Relaxed structures: P63cm YInO3(11-20) on P-1 Nb2Se9(010)

1 cell of YInO3(11-20) on 2 of Nb2Se9(010), with [1-100] along [101]; the film is strained by +4.8% and −0.8% in the plane and −2.0% along its normal. The learned potential PET-MAD placed the film on the substrate, for up to three pairs of terminations. DFT then relaxed up to 6 Å on each side of the interface, with the rest of the substrate held and the rest of the film rigid, and the same atoms of each slab alone.

The interface (36 In, 24 Nb, 108 O, 108 Se and 36 Y atoms), relaxed in r2SCAN+rVV10:
312
Lattice="-7.5689 8.4455 0 -8.8387 -8.4455 0 0 0 57.6" pbc="T T F"
Se -11.124 -5.69 7.098
Se -10.489 2.755 7.098
Se -13.126 -2.942 7.894
Se -4.922 -2.942 7.894
Se -9.073 -5.712 8.203
Se -8.438 2.734 8.203
Nb -10.682 -3.836 8.746
Nb -10.047 4.61 8.746
Se -10.579 -1.28 9.005
Se -2.376 -1.28 9.005
Se -6.278 -3.959 9.542
Se -5.643 4.487 9.542
Se -8.562 -2.669 9.61
Se -14.992 -0.459 9.605
Se -6.789 -0.459 9.605
Se -7.927 5.777 9.61
Se -12.963 0.721 9.694
Se -4.759 0.721 9.694
Nb -12.888 -1.877 10.322
Nb -4.684 -1.877 10.322
Se -11.583 -4.346 10.901
Se -10.948 4.1 10.901
Se -7.773 -5.9 11.788
Se -7.138 2.545 11.788
Se -9.502 1.44 11.882
Se -1.298 1.44 11.882
Nb -14.061 0.196 11.987
Nb -5.857 0.197 11.987
Se -11.856 -1.081 12.678
Se -3.653 -1.081 12.678
Se -12.863 2.414 12.749
Se -4.659 2.414 12.749
Se -13.82 -2.324 12.758
Se -5.616 -2.324 12.758
Se -8.345 -0.38 12.872
Se -7.71 8.066 12.872
Se -10.024 -4.025 14.007
Se -9.39 4.42 14.007
Nb -8.916 -6.406 14.149
Nb -8.281 2.039 14.149
Se -13.91 1.209 14.504
Se -5.706 1.209 14.504
Se -7.989 -4.117 15.119
Se -7.354 4.329 15.119
Se -10.367 1.082 15.465
Se -2.163 1.082 15.465
Se -4.446 -4.244 16.079
Se -3.811 4.202 16.079
Nb -10.075 -5.074 16.435
Nb -9.44 3.372 16.435
Se -8.966 -7.455 16.577
Se -8.332 0.99 16.577
Se -10.011 -2.655 17.711
Se -9.376 5.791 17.711
Se -12.74 -0.711 17.826
Se -4.536 -0.711 17.826
Se -13.062 2.997 17.834
Se -4.858 2.997 17.834
Se -6.5 -1.953 17.906
Se -5.865 6.492 17.906
Nb -12.512 -3.228 18.619
Nb -4.309 -3.228 18.619
Se -8.817 -4.473 18.672
Se -8.182 3.973 18.672
Se -11.228 -5.588 18.808
Se -10.593 2.858 18.808
Se -15.004 1.2 20.045
Se -6.8 1.2 20.045
Nb -13.719 -1.159 20.234
Nb -5.515 -1.159 20.234
Se -9.211 0.085 20.181
Se -1.007 0.085 20.181
Se -11.528 -2.434 20.947
Se -3.324 -2.434 20.947
Se -5.288 -3.677 21.026
Se -12.535 1.061 21.018
Se -4.331 1.061 21.018
Se -4.653 4.769 21.026
Se -8.017 -1.733 21.141
Se -7.382 6.713 21.141
Se -9.696 -5.378 22.276
Se -9.061 3.068 22.276
Nb -8.588 -7.759 22.418
Nb -7.953 0.686 22.418
Se -13.582 -0.144 22.773
Se -5.378 -0.144 22.773
Se -7.661 -5.469 23.388
Se -7.026 2.976 23.388
Se -10.038 -0.271 23.733
Se -1.834 -0.271 23.733
Se -11.686 2.849 24.348
Se -3.483 2.849 24.348
Nb -9.746 -6.426 24.704
Nb -9.111 2.019 24.704
Se -8.003 -0.362 24.846
Se -7.368 8.083 24.846
Se -9.682 -4.007 25.98
Se -9.047 4.438 25.98
Se -12.411 -2.063 26.095
Se -4.207 -2.063 26.095
Se -12.733 1.644 26.103
Se -4.53 1.644 26.103
Se -5.537 5.12 26.146
Se -6.172 -3.288 26.33
Nb -12.184 -4.603 26.852
Nb -11.524 3.867 26.916
Se -8.494 -5.818 26.95
Se -7.864 2.605 26.967
Se -10.173 1.538 27.098
Se -2.063 1.505 27.055
Se -14.648 -0.206 28.105
Se -6.672 -0.262 28.308
Nb -13.398 -2.584 28.458
Nb -5.083 -2.38 28.599
Se -12.355 -0.192 28.835
Se -8.721 6.893 29.087
Se -11.271 -3.904 29.235
Se -3.52 -0.245 29.209
Se -4.398 3.303 29.187
Se -12.514 3.431 29.296
Se -10.499 4.657 29.276
Se -6.824 5.3 29.637
Se -7.267 -3.311 29.942
Se -9.265 -1.918 30.182
Nb -15.757 -0.693 30.645
Se -8.85 1.335 30.685
Se -7.575 -6.511 30.775
Nb -7.164 -0.512 30.795
Se -9.838 -7.117 30.978
Se -12.898 -1.023 30.998
Se -4.57 -1.247 31.055
Se -6.829 1.944 31.74
O -6.983 7.167 32.295
O -7.389 -1.279 32.543
In -6.41 -5.342 32.844
In -9.274 -2.829 32.751
O -4.881 -4.068 33.081
In -11.627 0.134 33.111
O -10.705 -4.236 33.219
O -10.398 1.656 33.427
O -12.85 -1.445 33.491
O -7.681 -3.898 33.796
O -9.932 -1.144 33.876
O -13.451 1.358 33.929
Y -8.357 0.668 34.016
Y -10.399 -6.363 34.109
Y -5.767 -2.158 34.05
Y -10.522 3.817 34.096
Y -12.727 -3.605 34.153
Y -14.83 -0.592 34.212
O -3.132 0.436 34.156
O -5.576 3.263 34.158
O -8.877 5.349 34.255
O -6.254 -0.006 34.804
O -0.461 0.135 34.82
In -2.145 -1.279 34.888
In -4.761 1.496 34.941
In -7.232 4.273 34.961
O -5.845 5.871 35.032
O -3.855 -2.554 35.108
O -8.564 2.648 35.094
O -3.179 2.947 35.26
O -9.265 -5.714 35.924
O -11.414 3.004 35.926
In -7.898 -4.15 35.95
O -11.97 -2.699 36.043
In -10.383 -1.355 35.991
In -12.934 1.547 36.033
O -6.498 -2.589 36.069
O -8.785 0.004 36.132
O -14.357 0.04 36.323
O -11.399 0.327 36.943
O -6.398 -5.281 36.98
O -9.388 -3.011 36.979
Y -9.571 2.05 37.043
Y -8.964 -7.812 37.066
Y -11.139 -4.688 37.104
Y -4.525 -3.538 37.062
Y -14.018 -2.225 37.139
O -1.918 -1.063 37.06
Y -6.741 -0.444 37.054
O -5.006 1.2 37.098
O -7.005 4.509 37.143
O -9.999 4.27 37.894
O -2.034 1.635 37.983
O -4.353 4.219 37.999
O -4.829 -1.499 38.138
In -3.453 0.071 38.078
O -7.571 1.553 38.137
In -5.976 2.887 38.063
In -8.504 5.717 38.068
O -6.991 7.169 38.209
O -7.626 -1.277 38.948
O -8.206 -6.891 39.021
O -13.035 -1.497 39.02
In -6.611 -5.559 39.096
In -9.139 -2.73 39.091
In -11.657 0.071 39.081
O -5.001 -4.207 39.197
O -10.255 1.646 39.195
O -10.618 -4.191 39.282
O -7.626 -3.907 40.049
Y -10.223 -6.392 40.126
Y -12.746 -3.577 40.126
Y -5.804 -2.168 40.107
O -10.152 -1.089 40.058
Y -14.942 -0.471 40.117
Y -8.326 0.647 40.107
O -13.194 1.208 40.054
Y -10.523 3.752 40.116
O -3.205 0.315 40.185
O -5.732 3.133 40.175
O -8.775 5.43 40.178
O -6.197 0.03 40.949
O -0.581 0.016 41.036
O -5.838 5.869 41.037
In -2.192 -1.336 41.136
In -4.719 1.494 41.142
O -3.786 -2.67 41.211
O -8.613 2.723 41.212
In -7.238 4.294 41.152
O -3.207 2.946 41.283
O -11.411 2.946 42.022
O -9.25 -5.72 42.094
O -11.991 -2.669 42.094
In -7.873 -4.152 42.155
In -10.395 -1.336 42.17
In -12.923 1.493 42.165
O -6.471 -2.577 42.268
O -8.785 0.015 42.27
O -14.403 0.032 42.356
O -6.367 -5.312 43.132
O -9.409 -3.015 43.128
O -11.41 0.316 43.122
Y -8.961 -7.799 43.2
Y -11.157 -4.694 43.191
Y -4.542 -3.576 43.18
Y -14.008 -2.169 43.199
O -1.948 -1.09 43.248
Y -6.739 -0.47 43.189
Y -9.589 2.054 43.181
O -4.991 1.207 43.252
O -6.99 4.538 43.259
O -9.982 4.253 44.023
O -2.054 1.646 44.111
O -4.365 4.238 44.11
In -3.453 0.071 44.226
In -5.976 2.887 44.21
In -8.504 5.717 44.216
O -4.829 -1.499 44.286
O -7.571 1.553 44.285
O -6.991 7.169 44.357
O -7.626 -1.277 45.096
O -8.206 -6.891 45.168
In -6.611 -5.559 45.244
In -9.139 -2.73 45.239
O -13.035 -1.497 45.167
In -11.657 0.071 45.229
O -5.001 -4.207 45.344
O -10.255 1.646 45.342
O -10.618 -4.191 45.43
O -7.645 -3.93 46.225
Y -5.856 -2.215 46.245
O -10.175 -1.113 46.234
Y -8.367 0.591 46.243
O -13.179 1.231 46.241
Y -10.169 -6.374 46.272
Y -12.71 -3.535 46.266
Y -14.899 -0.43 46.259
O -3.176 0.337 46.315
O -5.705 3.16 46.301
Y -10.553 3.729 46.252
O -8.812 5.414 46.309
O -6.184 0.06 47.059
In -2.221 -1.349 47.19
O -0.564 -0.028 47.154
In -4.696 1.521 47.187
In -7.261 4.273 47.202
O -5.87 5.873 47.154
O -3.84 -2.654 47.333
O -8.611 2.686 47.329
O -3.17 2.968 47.409
O -11.328 3.014 48.182
O -9.236 -5.824 48.296
O -12.107 -2.63 48.29
In -7.888 -4.156 48.42
O -6.505 -2.494 48.424
In -10.414 -1.34 48.438
O -8.707 -0.032 48.423
In -12.89 1.538 48.437
O -14.418 0.026 48.549
O -6.237 -5.169 49.229
O -9.566 -3.146 49.186
Y -6.648 -0.373 49.219
O -11.268 0.444 49.215
Y -9.543 2.029 49.247
Y -9.018 -7.935 49.265
Y -11.201 -4.741 49.292
Y -4.557 -3.53 49.251
Y -14.131 -2.245 49.264
O -1.957 -1.109 49.254
O -4.943 1.272 49.257
O -7.015 4.524 49.268
In -3.432 0.094 50.218
In -5.967 2.908 50.198
O -10.02 4.289 50.199
In -8.57 5.669 50.221
O -4.807 -1.377 50.327
O -7.51 1.619 50.329
O -2.036 1.556 50.287
O -4.416 4.204 50.28
O -7.086 7.041 50.459

The strained slab of P63cm YInO3(11-20) alone (36 In, 108 O and 36 Y atoms), relaxed in r2SCAN+rVV10:
180
Lattice="-7.5689 8.4455 0 -8.8387 -8.4455 0 0 0 30.72" pbc="T T F"
O -7.72 -1.45 6.575
O -8.152 -6.875 6.71
O -13.012 -1.435 6.712
In -6.605 -5.59 6.818
O -5.052 -4.293 6.761
O -10.657 -4.204 6.847
In -9.205 -2.827 6.798
In -11.638 0.04 6.8
O -10.243 1.505 6.755
O -7.661 -3.979 7.741
Y -10.57 3.648 7.719
Y -10.181 -6.46 7.772
Y -12.758 -3.576 7.764
Y -5.926 -2.293 7.754
O -10.17 -1.167 7.757
Y -14.858 -0.425 7.801
O -3.061 0.4 7.811
Y -8.379 0.459 7.754
O -13.147 1.22 7.752
O -5.597 3.233 7.797
O -8.943 5.242 7.84
O -6.218 -0.031 8.471
In -2.213 -1.39 8.586
O -0.505 -0.082 8.599
In -4.693 1.484 8.587
In -7.257 4.241 8.603
O -5.878 5.907 8.599
O -3.909 -2.674 8.733
O -8.596 2.566 8.728
O -3.131 2.961 8.847
O -11.37 2.923 9.607
O -9.257 -5.811 9.694
O -12.05 -2.711 9.69
In -7.902 -4.224 9.81
In -10.431 -1.401 9.823
In -12.899 1.475 9.823
O -6.509 -2.624 9.86
O -8.773 -0.077 9.861
O -14.39 0.01 9.956
O -6.342 -5.334 10.709
Y -4.503 -3.581 10.749
O -9.456 -3.086 10.704
O -11.382 0.288 10.697
Y -9.534 2.031 10.744
Y -9 -7.901 10.773
Y -11.197 -4.772 10.768
Y -14.06 -2.26 10.771
O -1.977 -1.165 10.778
Y -6.704 -0.484 10.757
O -4.984 1.179 10.773
O -7.019 4.465 10.79
O -9.991 4.209 11.6
O -2.053 1.581 11.688
O -4.378 4.186 11.688
O -4.834 -1.547 11.845
In -3.458 0.023 11.785
O -7.576 1.505 11.844
In -5.981 2.839 11.769
In -8.509 5.669 11.775
O -6.996 7.121 11.916
O -8.211 -6.939 12.727
O -13.04 -1.545 12.726
O -7.631 -1.325 12.654
In -6.616 -5.606 12.803
In -9.144 -2.778 12.797
In -11.662 0.023 12.787
O -5.006 -4.255 12.903
O -10.26 1.598 12.901
O -10.623 -4.239 12.989
Y -10.228 -6.44 13.832
O -7.63 -3.955 13.755
Y -12.751 -3.624 13.833
Y -5.809 -2.216 13.813
O -10.157 -1.137 13.764
Y -14.947 -0.519 13.824
Y -8.331 0.599 13.813
O -13.199 1.16 13.761
Y -10.528 3.705 13.822
O -3.21 0.267 13.891
O -5.737 3.085 13.881
O -8.78 5.382 13.884
O -6.202 -0.017 14.655
O -0.586 -0.032 14.742
O -5.843 5.821 14.743
In -2.197 -1.383 14.843
In -4.724 1.446 14.849
O -3.791 -2.718 14.917
O -8.618 2.676 14.919
In -7.243 4.246 14.859
O -3.212 2.898 14.989
O -11.416 2.898 15.728
O -9.255 -5.768 15.8
O -11.996 -2.716 15.801
In -7.878 -4.2 15.861
In -10.4 -1.384 15.877
In -12.928 1.445 15.871
O -6.476 -2.624 15.975
O -8.79 -0.032 15.977
O -14.408 -0.016 16.062
O -6.372 -5.36 16.838
O -9.414 -3.062 16.834
O -11.415 0.268 16.829
Y -8.966 -7.847 16.906
Y -11.162 -4.742 16.897
Y -4.547 -3.624 16.887
Y -14.012 -2.217 16.906
Y -6.744 -0.518 16.896
Y -9.594 2.007 16.887
O -1.953 -1.137 16.955
O -4.996 1.159 16.958
O -6.995 4.49 16.965
O -9.987 4.205 17.729
O -2.059 1.599 17.817
O -4.37 4.191 17.816
In -3.458 0.023 17.932
In -5.981 2.839 17.917
In -8.509 5.669 17.922
O -4.834 -1.547 17.992
O -7.576 1.505 17.991
O -6.996 7.121 18.063
O -7.631 -1.325 18.802
O -8.211 -6.939 18.875
In -9.144 -2.778 18.945
O -13.04 -1.545 18.874
In -11.662 0.023 18.935
In -6.616 -5.606 18.951
O -10.26 1.598 19.049
O -5.006 -4.255 19.051
O -10.623 -4.239 19.136
O -7.65 -3.978 19.932
O -10.18 -1.161 19.941
Y -8.371 0.543 19.949
O -13.184 1.183 19.947
Y -10.174 -6.421 19.978
Y -12.715 -3.583 19.973
Y -5.861 -2.262 19.952
Y -14.904 -0.478 19.965
O -3.181 0.289 20.021
O -5.71 3.112 20.007
Y -10.558 3.681 19.958
O -8.817 5.366 20.016
O -6.189 0.013 20.765
In -2.226 -1.397 20.896
O -0.569 -0.076 20.86
In -4.701 1.473 20.893
In -7.266 4.225 20.908
O -5.875 5.825 20.86
O -3.845 -2.701 21.04
O -8.617 2.639 21.036
O -3.175 2.92 21.115
O -11.332 2.966 21.888
O -9.241 -5.872 22.002
O -12.112 -2.678 21.996
In -7.894 -4.204 22.126
O -6.51 -2.541 22.13
In -10.419 -1.388 22.144
O -8.712 -0.08 22.129
In -12.895 1.49 22.143
O -14.423 -0.022 22.255
O -6.242 -5.217 22.935
O -9.571 -3.194 22.892
Y -6.653 -0.421 22.925
O -11.274 0.396 22.922
Y -9.023 -7.983 22.972
Y -11.206 -4.789 22.998
Y -4.562 -3.577 22.958
Y -14.136 -2.293 22.97
O -1.962 -1.157 22.96
O -4.948 1.224 22.963
Y -9.549 1.981 22.953
O -7.02 4.476 22.975
In -3.437 0.046 23.924
In -5.972 2.86 23.905
O -10.025 4.242 23.905
In -8.575 5.621 23.928
O -4.812 -1.425 24.033
O -2.041 1.508 23.993
O -7.515 1.571 24.035
O -4.421 4.156 23.986
O -7.091 6.993 24.166
